Relaxed structures from a DFT study of interstitial H in amorphous In-Ga oxide (In:Ga = 3:1)

They can include metastable forms and reference structures, such as a clean host or a free molecule. Learned potentials proposed many of the starting structures, and made any amorphous part.

A periodic cell (Ga18HIn54O108, charge +1), relaxed in HSE06:
181
Lattice="13.2832 0 0 0 13.2832 0 0 0 13.2832" pbc="T T T"
O 13.179 0.381 0.038
O 6.903 4.718 0.024
O 7.986 12.447 0.001
In 10.861 2.049 0.096
In 0.704 2.607 0.09
O 5.119 2.273 0.23
O 3.967 4.761 0.322
O 12.918 11.078 0.305
O 10.317 11.457 0.288
O 13.106 5.228 0.396
O 5.667 7.515 0.386
In 12.228 7.251 0.825
O 5.212 12.655 0.936
Ga 9.338 12.753 1.216
In 9.506 5.431 1.312
Ga 11.391 10.165 1.324
In 3.825 1.006 1.377
O 2.168 12.928 1.423
O 12.263 2.784 1.536
O 3.062 8.772 1.471
Ga 8.383 8.866 1.502
In 6.647 3.382 1.611
O 10.493 0.786 1.698
O 7.48 1.497 1.654
O 6.837 9.801 1.747
In 2.912 10.982 1.848
O 1.703 3.236 2.045
In 0.15 12.515 2.03
O 8.619 7.154 2.086
In 5.147 8.527 2.116
In 3.3 4.604 2.416
In 12.898 4.594 2.441
O 11.257 5.98 2.416
O 12.215 8.699 2.356
O 9.76 9.654 2.434
In 6.403 11.682 2.454
O 8.147 4.519 2.643
O 11.757 11.452 2.785
O 5.039 3.566 2.854
O 4.598 10.595 2.91
O 1.206 10.861 2.863
O 8.55 12.334 2.886
O 3.875 6.547 2.969
O 1.291 5.771 3.077
In 2.15 7.837 3.094
In 11.574 1.794 3.339
O 3.361 1.15 3.369
O 13.269 0.618 3.664
In 7.924 1.005 3.704
In 10.677 7.89 3.654
In 7.567 6.198 3.752
O 6.203 7.856 3.834
O 6.09 13.165 3.866
In 1.588 2.251 3.978
H 1.307 5.549 4.023
In 10.038 11.238 3.998
In 13.109 10.05 4.069
O 9.748 2.048 4.203
O 12.834 3.388 4.215
O 0.683 8.177 4.409
Ga 4.431 0.235 4.535
O 3.617 8.647 4.47
Ga 4.605 7.017 4.676
O 2.996 3.897 4.815
O 8.804 7.746 4.796
Ga 4.449 10.274 4.824
O 7.093 2.523 4.912
In 5.159 3.492 4.933
O 5.71 5.555 4.944
O 11.267 9.606 4.902
O 6.306 10.404 4.946
Ga 7.366 8.87 5.222
O 11.404 6.769 5.285
O 3.742 11.975 5.257
In 8.982 3.447 5.487
O 8.277 5.341 5.55
O 8.755 10.389 5.509
O 0.434 11.264 5.715
O 10.966 12.352 5.7
O 4.58 1.571 5.839
O 8.225 0.211 5.935
O 1.497 1.423 5.91
In 13.064 13.269 5.867
In 13.257 7.196 6.077
O 0.638 5.223 6.207
O 11.812 1.682 6.314
O 3.534 6.706 6.297
In 7.293 11.684 6.307
In 12.413 3.705 6.375
In 9.735 6.631 6.536
O 6.513 7.947 6.642
In 2.596 4.885 6.702
O 4.276 9.787 6.737
In 10.5 10.248 6.731
O 10.484 4.482 6.825
In 10.075 0.639 6.9
In 6.707 1.577 6.889
Ga 3.034 1.691 6.883
In 6.553 5.801 6.903
O 5.944 3.728 7.017
O 1.305 8.647 7.041
Ga 3.109 8.359 7.064
Ga 0.682 10.398 7.297
O 5.857 12.81 7.284
O 8.779 2.394 7.391
In 3.92 11.829 7.359
O 10.207 8.372 7.667
O 3.086 3.24 7.878
O 13.141 12.824 8.014
O 3.217 0.38 8.127
O 12.625 6.92 8.118
O 12.306 10.069 8.139
O 7.42 10.479 8.053
O 8.33 5.996 8.165
O 9.919 11.678 8.192
In 5.823 9.17 8.316
O 2.067 11.104 8.269
O 12.943 3.838 8.5
In 9.207 4.101 8.592
O 5.44 5.761 8.757
Ga 11.68 8.359 8.764
O 6.168 1.669 8.901
O 3.761 8.343 8.851
Ga 0.146 5.566 9.031
In 5.514 3.59 9.119
O 2.056 5.439 9.053
O 10.773 0.877 9.19
O 4.788 11.117 9.221
In 11.669 12.046 9.203
In 1.515 13.175 9.17
Ga 8.539 11.072 9.345
In 5.844 13.012 9.506
In 2.144 3.386 9.839
O 6.837 8.169 9.832
O 0.882 1.737 9.945
In 12.149 2.401 9.855
O 7.409 4.258 9.884
Ga 7.22 6.308 9.858
O 7.913 12.733 9.881
In 3.894 6.558 9.96
In 2.986 10.244 9.997
O 10.353 3.674 10.274
O 11.526 8.397 10.539
In 9.173 0.882 10.603
O 4.095 3.477 10.669
O 12.978 5.653 10.801
O 9.323 10.392 10.826
O 2.354 12.281 10.783
O 1.416 9.381 10.987
O 12.355 11.58 11.033
O 8.625 6.307 11.131
O 5.658 6.35 11.272
O 4.279 9.4 11.55
O 5.352 13.243 11.494
In 9.844 7.986 11.714
O 7.994 1.993 11.842
In 8.218 4.126 11.779
O 2.949 6.819 11.754
In 6.215 8.494 11.822
In 12.844 9.567 11.813
In 11.438 4.796 11.906
O 6.635 10.535 11.881
O 12.317 2.855 11.983
O 1.838 3.864 11.985
O 10.604 0.459 12.061
In 1.216 5.884 12.239
In 4.86 11.437 12.341
Ga 8.401 10.835 12.364
Ga 3.697 3.199 12.492
Ga 11.794 12.369 12.626
In 1.754 12.819 12.621
In 2.586 8.732 12.653
O 8.434 8.967 12.937
In 6.618 0.794 12.986
O 2.601 1.621 12.974
Ga 5.392 5.803 13.012
O 10.614 6.393 12.962
O 0.678 7.829 13.089
O 11.301 8.948 13.118
O 2.933 10.998 13.071
O 9.82 3.863 13.183

A periodic cell (Ga18HIn54O108, charge +1), relaxed in r2SCAN:
181
Lattice="13.2832 0 0 0 13.2832 0 0 0 13.2832" pbc="T T T"
O 6.908 4.726 0.001
O 7.974 12.442 0.033
O 13.167 0.409 0.061
In 10.854 2.038 0.146
In 0.684 2.591 0.143
O 5.111 2.283 0.282
O 3.99 4.782 0.252
O 13.016 5.193 0.338
O 5.679 7.505 0.304
O 12.926 11.097 0.313
O 10.305 11.442 0.266
In 12.252 7.243 0.861
O 5.21 12.663 0.943
Ga 9.348 12.742 1.228
Ga 11.394 10.168 1.332
In 3.799 1.022 1.421
In 9.501 5.414 1.36
O 3.066 8.788 1.444
O 2.165 12.934 1.437
Ga 8.375 8.851 1.492
O 7.483 1.535 1.647
O 12.242 2.841 1.604
In 6.581 3.414 1.631
O 10.53 0.746 1.734
O 6.814 9.776 1.686
In 2.909 10.972 1.845
O 1.718 3.166 2.073
O 8.589 7.144 2.101
In 5.136 8.478 2.094
In 0.142 12.537 2.051
In 3.233 4.736 2.27
O 12.231 8.713 2.367
O 9.755 9.639 2.425
In 6.414 11.662 2.449
In 13.018 4.659 2.48
O 11.272 5.982 2.466
O 1.434 5.846 2.612
O 8.11 4.506 2.686
O 4.923 3.633 2.849
O 11.749 11.447 2.788
O 4.028 6.616 2.905
O 4.614 10.601 2.891
O 1.202 10.883 2.876
O 8.546 12.316 2.887
In 2.137 7.756 3.036
O 3.373 1.172 3.425
In 11.597 1.839 3.395
O -0.001 0.639 3.691
In 7.925 1.006 3.684
In 10.695 7.847 3.67
In 7.533 6.2 3.781
O 6.232 7.893 3.869
O 6.095 13.16 3.864
In 10.036 11.213 4.001
In 1.626 2.276 4.051
In 13.125 10.013 4.065
O 9.735 2.093 4.166
O 12.913 3.459 4.303
O 0.688 8.13 4.396
O 3.59 8.683 4.416
Ga 4.45 0.23 4.558
Ga 4.589 7.067 4.673
O 8.828 7.731 4.823
Ga 4.44 10.285 4.792
O 7.055 2.53 4.866
In 5.11 3.497 4.929
O 11.278 9.559 4.915
O 6.304 10.408 4.938
O 5.656 5.575 4.991
O 2.982 3.823 5.184
Ga 7.369 8.863 5.23
O 3.724 11.977 5.241
O 11.447 6.7 5.313
H 1.138 4.906 5.371
In 8.929 3.448 5.469
O 8.753 10.359 5.515
O 8.239 5.348 5.593
O 0.447 11.241 5.704
O 10.968 12.306 5.698
In 13.063 13.239 5.849
O 8.229 0.205 5.886
O 4.602 1.549 5.879
O 1.47 1.398 5.971
In 0.013 7.211 6.082
O 11.766 1.646 6.245
O 0.795 5.177 6.244
O 3.414 6.806 6.207
In 7.296 11.68 6.297
In 12.354 3.651 6.419
In 9.741 6.616 6.546
O 6.5 7.941 6.668
O 4.279 9.808 6.717
In 10.499 10.223 6.743
In 10.06 0.582 6.917
In 6.699 1.564 6.882
Ga 3.03 1.722 6.891
O 10.443 4.475 6.862
In 6.5 5.795 6.944
O 6.017 3.694 7.023
In 2.968 4.971 7.076
Ga 3.081 8.421 7.052
O 1.27 8.673 7.081
Ga 0.651 10.435 7.321
In 3.916 11.846 7.345
O 5.871 12.808 7.295
O 8.768 2.356 7.376
O 10.204 8.342 7.701
O 13.119 12.763 7.995
O 3.223 0.38 8.133
O 3.169 3.135 8.067
O 12.626 6.861 8.094
O 7.439 10.465 8.052
O 8.283 6.012 8.195
O 12.284 10.054 8.163
O 9.896 11.694 8.171
In 5.81 9.196 8.316
O 2.069 11.107 8.268
O 4.798 5.544 8.414
O 12.86 3.814 8.504
In 9.126 4.055 8.591
Ga 11.704 8.325 8.768
O 3.759 8.369 8.844
O 6.244 1.668 8.938
In 5.412 3.533 9.107
O 1.978 5.391 9.096
Ga 0.089 5.521 9.078
O 10.768 0.85 9.171
O 4.807 11.11 9.213
In 11.641 12.022 9.23
In 1.498 13.165 9.151
Ga 8.537 11.069 9.357
In 5.846 13.013 9.524
O 6.888 8.162 9.811
In 12.097 2.375 9.907
In 2.123 3.325 9.941
O 7.296 4.348 9.876
Ga 7.397 6.359 9.927
O 7.92 12.725 9.905
O 0.825 1.696 9.986
In 3.855 6.58 9.969
In 3.001 10.27 10.005
O 10.208 3.569 10.322
O 11.588 8.369 10.547
In 9.161 0.922 10.588
O 4.091 3.437 10.736
O 12.924 5.637 10.828
O 9.393 10.405 10.818
O 2.367 12.291 10.772
O 1.443 9.347 10.958
O 12.407 11.598 11.045
O 5.688 6.312 11.13
O 8.753 6.282 11.161
O 4.32 9.4 11.547
O 5.324 13.271 11.507
In 9.906 8.014 11.745
O 7.949 1.985 11.841
In 8.221 4.082 11.764
O 2.965 6.8 11.787
In 6.272 8.541 11.812
In 12.886 9.569 11.828
O 6.688 10.595 11.784
O 12.287 2.842 12.008
O 1.81 3.859 12.037
In 11.424 4.799 12.006
O 10.595 0.462 12.06
In 1.198 5.884 12.266
Ga 8.448 10.864 12.359
In 4.883 11.443 12.353
Ga 3.704 3.173 12.528
Ga 11.798 12.382 12.628
In 1.755 12.825 12.619
In 2.61 8.732 12.651
Ga 5.414 5.802 12.908
O 8.424 8.971 12.913
In 6.603 0.795 13.017
O 2.6 1.61 12.975
O 10.589 6.423 13.04
O 0.666 7.845 13.066
O 11.32 8.963 13.127
O 2.929 11.002 13.052
O 9.801 3.851 13.22

A periodic cell (Ga18HIn54O108, charge +1), relaxed in HSE06:
181
Lattice="13.2832 0 0 0 13.2832 0 0 0 13.2832" pbc="T T T"
O 13.175 0.402 0.049
O 7.982 12.441 0.034
In 10.852 2.057 0.129
In 0.679 2.586 0.127
O 5.098 2.265 0.302
O 3.993 4.777 0.251
O 13.029 5.211 0.338
O 5.67 7.503 0.312
O 12.922 11.1 0.309
O 10.313 11.45 0.278
In 12.25 7.249 0.849
O 5.22 12.658 0.942
Ga 9.356 12.74 1.23
Ga 11.39 10.168 1.334
In 3.8 0.984 1.41
In 9.522 5.424 1.362
O 3.057 8.774 1.442
O 2.161 12.914 1.432
Ga 8.384 8.852 1.518
O 12.251 2.846 1.58
In 6.561 3.421 1.645
O 10.497 0.787 1.716
O 7.458 1.553 1.659
O 6.82 9.762 1.739
In 2.897 10.951 1.843
In 0.137 12.516 2.034
O 1.717 3.162 2.077
O 8.64 7.152 2.131
In 5.134 8.473 2.104
In 3.236 4.735 2.243
O 12.216 8.704 2.361
O 9.759 9.654 2.438
In 6.41 11.655 2.447
In 13.025 4.66 2.47
O 11.289 5.976 2.456
O 8.092 4.538 2.651
O 1.454 5.814 2.674
O 11.746 11.448 2.786
O 4.916 3.666 2.879
O 4.027 6.61 2.915
O 4.605 10.594 2.883
O 1.194 10.879 2.867
O 8.559 12.328 2.891
In 2.153 7.738 3.048
O 3.38 1.159 3.407
In 11.573 1.852 3.355
O 13.241 0.633 3.652
In 7.924 1.01 3.681
In 10.697 7.859 3.669
In 7.552 6.204 3.786
O 6.107 13.153 3.842
O 6.239 7.871 3.869
In 1.576 2.193 3.982
In 10.04 11.216 4.007
In 13.126 10.014 4.062
O 9.736 2.091 4.182
O 12.886 3.448 4.28
O 0.698 8.139 4.384
O 3.613 8.674 4.42
Ga 4.466 0.228 4.546
Ga 4.601 7.056 4.682
O 8.832 7.734 4.834
Ga 4.453 10.281 4.797
O 7.072 2.528 4.87
O 11.281 9.577 4.908
In 5.137 3.495 4.953
O 5.66 5.569 5.013
O 6.314 10.398 4.953
Ga 7.37 8.855 5.242
O 3.753 11.974 5.233
O 11.454 6.731 5.309
O 3.032 3.679 5.394
H 1.137 4.901 5.371
In 8.924 3.443 5.485
O 8.76 10.366 5.525
O 8.249 5.347 5.585
O 0.426 11.254 5.697
O 10.956 12.315 5.711
In 13.052 13.247 5.85
O 8.221 0.204 5.917
O 1.447 1.4 5.904
O 4.652 1.531 5.861
In 0.026 7.211 6.068
O 0.79 5.178 6.233
O 3.421 6.798 6.22
O 11.768 1.644 6.271
In 7.302 11.671 6.31
In 12.343 3.646 6.397
In 9.752 6.613 6.535
O 6.495 7.936 6.673
O 4.277 9.822 6.725
In 10.508 10.219 6.739
Ga 3.023 1.849 6.781
O 10.439 4.479 6.843
In 10.057 0.599 6.906
In 6.699 1.556 6.893
O 6.047 3.695 7.044
In 6.511 5.792 6.951
Ga 3.089 8.425 7.048
O 1.282 8.685 7.046
In 2.988 4.981 7.132
Ga 0.667 10.441 7.306
In 3.915 11.881 7.337
O 5.885 12.794 7.311
O 8.776 2.367 7.383
O 10.227 8.333 7.683
O 3.164 0.426 7.993
O 13.136 12.784 7.993
O 3.199 3.135 8.114
O 12.663 6.883 8.091
O 12.301 10.056 8.146
O 7.429 10.462 8.066
O 8.285 6.006 8.195
O 9.92 11.655 8.199
In 5.796 9.204 8.305
O 2.075 11.121 8.258
O 4.808 5.542 8.438
O 12.818 3.827 8.475
In 9.131 4.064 8.592
Ga 11.718 8.33 8.76
O 3.758 8.375 8.84
O 6.237 1.655 8.938
In 5.415 3.52 9.115
O 1.968 5.375 9.101
Ga 0.082 5.511 9.061
In 1.526 13.226 9.108
O 10.765 0.857 9.189
O 4.785 11.139 9.216
In 11.672 12.036 9.207
Ga 8.553 11.041 9.361
In 5.877 13 9.529
O 6.833 8.149 9.806
In 12.091 2.399 9.891
O 7.301 4.354 9.887
Ga 7.399 6.364 9.928
O 7.937 12.694 9.922
O 0.819 1.735 9.955
In 2.149 3.325 9.958
In 3.871 6.605 9.97
In 2.982 10.305 10.004
O 10.227 3.619 10.309
O 11.572 8.377 10.537
In 9.171 0.879 10.611
O 4.107 3.41 10.756
O 12.922 5.622 10.814
O 9.33 10.342 10.841
O 2.325 12.328 10.753
O 1.436 9.398 10.981
O 12.342 11.575 11.041
O 5.675 6.32 11.147
O 8.736 6.309 11.174
O 4.288 9.405 11.538
O 5.361 13.252 11.512
O 7.966 1.975 11.836
In 8.216 4.075 11.765
O 2.934 6.808 11.758
In 9.897 8.029 11.752
In 6.222 8.525 11.804
In 12.867 9.571 11.815
O 6.654 10.554 11.86
O 12.281 2.851 11.997
O 1.813 3.856 12.048
In 11.423 4.807 11.996
O 10.596 0.467 12.079
In 1.184 5.882 12.241
Ga 8.419 10.838 12.382
In 4.878 11.448 12.364
Ga 3.707 3.159 12.539
In 2.593 8.73 12.643
Ga 11.793 12.377 12.627
In 1.753 12.824 12.616
Ga 5.42 5.796 12.916
In 6.613 0.8 13.026
O 2.592 1.605 12.987
O 10.597 6.424 13.031
O 0.66 7.837 13.049
O 8.437 8.968 12.952
O 11.326 8.965 13.123
O 2.938 11.017 13.053
O 9.801 3.866 13.212
O 6.885 4.69 13.271

A periodic cell (Ga18HIn54O108, charge +1), relaxed in r2SCAN:
181
Lattice="13.2832 0 0 0 13.2832 0 0 0 13.2832" pbc="T T T"
O 6.908 4.728 0.012
O 13.183 0.37 0.076
In 10.85 2.028 0.141
In 0.685 2.577 0.096
O 5.105 2.283 0.235
O 3.973 4.747 0.203
O 13.072 5.153 0.316
O 12.943 11.049 0.328
O 10.314 11.417 0.262
O 5.753 7.536 0.354
In 12.305 7.205 0.878
O 5.25 12.662 0.924
Ga 9.354 12.742 1.202
Ga 11.428 10.143 1.339
In 3.806 1.006 1.379
In 9.577 5.374 1.362
Ga 8.419 8.881 1.444
O 2.188 12.906 1.423
O 3.085 8.723 1.504
O 12.228 2.835 1.585
In 6.613 3.408 1.607
O 10.535 0.732 1.732
O 7.471 1.522 1.659
O 6.857 9.813 1.661
In 2.89 10.925 1.836
O 1.666 3.108 2.031
O 8.737 7.18 2.084
In 5.182 8.508 2.136
In 0.17 12.535 2.072
In 3.199 4.585 2.197
O 12.273 8.69 2.4
O 9.777 9.662 2.422
In 6.422 11.686 2.446
In 13.066 4.621 2.482
O 11.339 5.955 2.453
O 1.507 5.823 2.552
O 8.143 4.524 2.66
O 4.22 6.452 2.663
O 4.97 3.644 2.825
O 11.786 11.435 2.772
O 4.612 10.624 2.889
O 8.54 12.329 2.862
O 1.241 10.915 2.952
In 2.249 7.641 3.126
O 3.375 1.177 3.386
In 11.601 1.833 3.369
H 4.78 6.058 3.363
In 10.682 7.867 3.641
O -0.001 0.628 3.711
In 7.922 1.016 3.697
In 7.612 6.225 3.742
O 6.37 7.931 3.816
O 6.095 13.144 3.906
In 10.075 11.261 3.967
In 1.604 2.26 4.053
In 13.164 9.97 4.088
O 9.748 2.07 4.175
O 12.905 3.41 4.282
O 3.813 8.559 4.309
Ga 4.426 0.236 4.544
O 0.831 8.134 4.487
Ga 4.393 10.3 4.777
O 7.059 2.558 4.877
In 5.097 3.522 4.903
O 2.96 3.878 4.901
O 5.6 5.674 4.914
O 8.852 7.736 4.862
O 11.282 9.578 4.905
O 6.249 10.395 4.97
Ga 7.447 8.939 5.135
Ga 4.919 7.394 5.248
O 3.677 11.979 5.225
O 11.426 6.719 5.264
O 8.73 10.412 5.441
In 8.986 3.424 5.499
O 8.264 5.327 5.546
O 10.955 12.351 5.646
O 0.42 11.234 5.734
O 4.56 1.573 5.85
O 8.206 0.232 5.894
In 13.035 13.239 5.876
O 1.476 1.402 5.994
In 13.248 7.18 6.103
In 7.25 11.716 6.262
O 11.782 1.65 6.363
In 12.437 3.657 6.44
O 3.469 6.832 6.43
O 0.6 5.232 6.507
O 6.314 7.922 6.505
In 9.789 6.598 6.563
In 2.617 4.927 6.726
O 4.147 9.742 6.684
In 10.469 10.246 6.71
In 6.668 1.579 6.859
Ga 3.036 1.692 6.934
O 10.484 4.455 6.859
In 6.608 5.719 6.905
In 10.041 0.572 6.958
O 5.894 3.74 6.962
Ga 2.924 8.423 7.245
O 1.133 8.682 7.187
O 5.79 12.803 7.242
In 3.85 11.811 7.326
O 8.737 2.376 7.399
Ga 0.545 10.494 7.395
O 10.116 8.386 7.673
O 3.106 3.252 7.92
O 7.411 10.428 7.976
O 13.065 12.634 8.034
O 12.455 6.874 8.125
O 9.838 11.772 8.064
O 3.201 0.36 8.176
O 8.332 5.999 8.168
O 12.173 10.069 8.205
In 5.758 9.203 8.342
O 2.047 11.073 8.294
O 12.975 3.762 8.589
In 9.191 4.066 8.62
O 5.416 5.787 8.71
O 6.035 1.705 8.84
Ga 11.585 8.344 8.786
O 3.736 8.39 8.939
Ga 0.123 5.558 8.976
In 5.429 3.621 9.082
O 2.05 5.471 9.075
O 10.738 0.82 9.224
O 4.78 11.097 9.179
In 1.443 13.116 9.174
Ga 8.439 11.204 9.254
In 11.512 11.959 9.318
In 5.691 13.076 9.479
O 7.797 12.882 9.659
In 2.052 3.367 9.825
O 6.877 8.175 9.779
In 12.106 2.327 9.902
O 7.366 4.256 9.869
Ga 7.199 6.296 9.859
O 0.844 1.654 9.991
In 3.871 6.532 9.968
In 2.998 10.285 10.065
O 10.313 3.643 10.322
In 9.128 0.806 10.646
O 4.043 3.498 10.639
O 11.467 8.455 10.566
O 9.489 10.879 10.71
O 12.966 5.675 10.768
O 2.405 12.29 10.775
O 1.449 9.343 10.997
O 8.616 6.281 11.139
O 12.472 11.598 11.062
O 5.676 6.361 11.231
O 5.319 13.249 11.5
O 4.363 9.412 11.586
O 6.766 10.595 11.715
O 7.969 1.988 11.844
In 8.238 4.111 11.768
O 2.988 6.804 11.797
In 9.898 7.857 11.786
In 6.313 8.524 11.802
In 11.497 4.755 11.944
In 12.878 9.537 11.853
O 12.304 2.789 12.002
O 1.802 3.834 11.966
O 10.608 0.433 12.082
In 1.22 5.874 12.218
Ga 8.526 10.912 12.301
Ga 3.686 3.167 12.437
In 4.95 11.41 12.365
Ga 11.826 12.358 12.642
In 1.769 12.8 12.615
In 2.634 8.708 12.68
O 8.494 9.016 12.848
O 2.606 1.596 12.943
In 6.602 0.812 12.995
Ga 5.411 5.826 12.984
O 10.645 6.34 13.017
O 0.677 7.832 13.057
O 2.96 10.971 13.058
O 9.812 3.832 13.205
O 11.322 8.896 13.169
O 8.017 12.495 13.241

A periodic cell (Ga18HIn54O108, charge +1), relaxed in HSE06:
181
Lattice="13.2832 0 0 0 13.2832 0 0 0 13.2832" pbc="T T T"
O 13.176 0.369 0.073
In 10.855 2.045 0.126
In 0.687 2.571 0.084
O 5.092 2.258 0.239
O 3.977 4.734 0.198
O 13.071 5.17 0.308
O 12.949 11.061 0.312
O 10.334 11.441 0.287
O 5.727 7.529 0.358
In 12.295 7.22 0.864
O 5.244 12.658 0.925
Ga 9.361 12.745 1.21
Ga 11.428 10.156 1.34
In 3.799 0.98 1.368
In 9.598 5.393 1.364
O 2.179 12.89 1.429
O 3.085 8.717 1.508
Ga 8.428 8.883 1.479
O 12.241 2.841 1.562
In 6.605 3.412 1.606
O 10.497 0.782 1.721
O 7.448 1.534 1.665
O 6.863 9.798 1.731
In 2.882 10.91 1.851
O 1.672 3.113 2.025
O 8.78 7.191 2.125
In 5.183 8.501 2.145
In 0.165 12.531 2.075
In 3.208 4.581 2.183
O 11.36 5.954 2.437
O 12.254 8.692 2.393
O 9.781 9.68 2.439
In 6.418 11.687 2.438
In 13.08 4.626 2.462
O 8.13 4.559 2.623
O 1.528 5.808 2.567
O 4.221 6.451 2.676
O 4.98 3.671 2.832
O 11.783 11.447 2.774
O 4.607 10.62 2.895
O 1.226 10.911 2.941
O 8.551 12.343 2.874
In 2.261 7.629 3.129
In 11.591 1.855 3.342
O 3.384 1.169 3.369
H 4.778 6.054 3.37
In 10.683 7.883 3.644
O 13.256 0.639 3.689
In 7.922 1.02 3.69
In 7.623 6.229 3.748
O 6.368 7.912 3.826
O 6.103 13.14 3.889
In 1.604 2.256 4.027
In 10.079 11.265 3.978
In 13.164 9.967 4.082
O 9.746 2.079 4.181
O 12.894 3.414 4.256
O 3.816 8.555 4.329
Ga 4.435 0.234 4.532
O 0.821 8.127 4.457
Ga 4.412 10.296 4.787
O 7.062 2.548 4.881
In 5.104 3.518 4.907
O 2.972 3.842 4.92
O 5.598 5.662 4.935
O 8.85 7.739 4.873
O 11.287 9.598 4.901
O 6.263 10.391 4.995
Ga 7.444 8.933 5.15
O 3.711 11.977 5.238
O 11.423 6.754 5.269
Ga 4.924 7.381 5.255
In 8.974 3.425 5.502
O 8.255 5.325 5.542
O 8.741 10.411 5.461
O 0.405 11.248 5.72
O 10.948 12.356 5.668
O 4.574 1.564 5.84
O 8.206 0.231 5.924
O 1.487 1.385 5.944
In 13.037 13.253 5.858
In 13.258 7.178 6.087
In 7.268 11.708 6.283
O 11.788 1.658 6.355
In 12.416 3.674 6.411
O 3.469 6.815 6.438
O 0.6 5.229 6.459
O 6.309 7.912 6.513
In 9.782 6.606 6.552
In 2.603 4.916 6.707
O 4.162 9.747 6.698
In 10.484 10.244 6.713
O 10.471 4.472 6.835
In 10.05 0.596 6.939
In 6.671 1.576 6.86
Ga 3.031 1.702 6.897
In 6.602 5.707 6.913
O 5.906 3.725 6.977
O 1.16 8.694 7.133
Ga 2.941 8.418 7.235
In 3.87 11.821 7.336
O 5.814 12.795 7.265
O 8.75 2.392 7.397
Ga 0.577 10.492 7.365
O 10.154 8.381 7.664
O 3.082 3.25 7.896
O 7.407 10.435 7.998
O 13.11 12.68 8.021
O 3.194 0.369 8.136
O 12.521 6.905 8.125
O 9.872 11.74 8.108
O 8.326 5.998 8.16
O 12.208 10.079 8.187
In 5.75 9.216 8.341
O 2.059 11.081 8.287
O 12.906 3.792 8.544
In 9.201 4.083 8.613
O 5.418 5.76 8.727
O 6.078 1.688 8.848
Ga 11.616 8.354 8.783
O 3.73 8.386 8.934
Ga 0.119 5.549 8.978
In 5.469 3.601 9.102
O 2.042 5.446 9.083
O 10.752 0.842 9.222
O 4.773 11.106 9.191
In 1.474 13.154 9.167
Ga 8.478 11.155 9.279
In 11.58 12.002 9.263
In 5.758 13.053 9.488
O 7.845 12.827 9.736
In 2.094 3.371 9.825
O 6.821 8.173 9.787
O 0.848 1.702 9.934
In 12.112 2.366 9.883
O 7.384 4.263 9.876
Ga 7.196 6.304 9.865
In 3.869 6.538 9.956
In 2.976 10.293 10.06
O 10.312 3.663 10.312
In 9.147 0.831 10.642
O 4.063 3.445 10.637
O 11.476 8.432 10.562
O 12.966 5.647 10.766
O 9.398 10.681 10.761
O 2.352 12.292 10.786
O 1.43 9.379 11.017
O 8.604 6.307 11.14
O 12.397 11.587 11.053
O 5.655 6.361 11.237
O 5.349 13.229 11.496
O 4.308 9.415 11.578
O 7.973 1.989 11.84
In 8.241 4.118 11.771
O 2.957 6.808 11.766
In 9.882 7.897 11.781
In 6.239 8.508 11.8
In 12.856 9.549 11.841
O 6.69 10.549 11.828
In 11.494 4.769 11.949
O 12.304 2.802 11.988
O 1.815 3.827 11.968
O 10.596 0.447 12.089
In 1.211 5.866 12.205
Ga 8.456 10.875 12.33
Ga 3.688 3.145 12.44
In 4.905 11.422 12.374
Ga 11.809 12.361 12.642
In 1.741 12.777 12.636
In 2.607 8.702 12.677
O 2.592 1.581 12.949
O 8.493 9.005 12.901
In 6.61 0.807 12.997
Ga 5.408 5.816 12.984
O 10.637 6.36 13.003
O 0.672 7.82 13.051
O 2.951 10.974 13.079
O 9.819 3.851 13.199
O 11.327 8.913 13.164
O 6.887 4.701 13.276
O 8.01 12.474 13.266
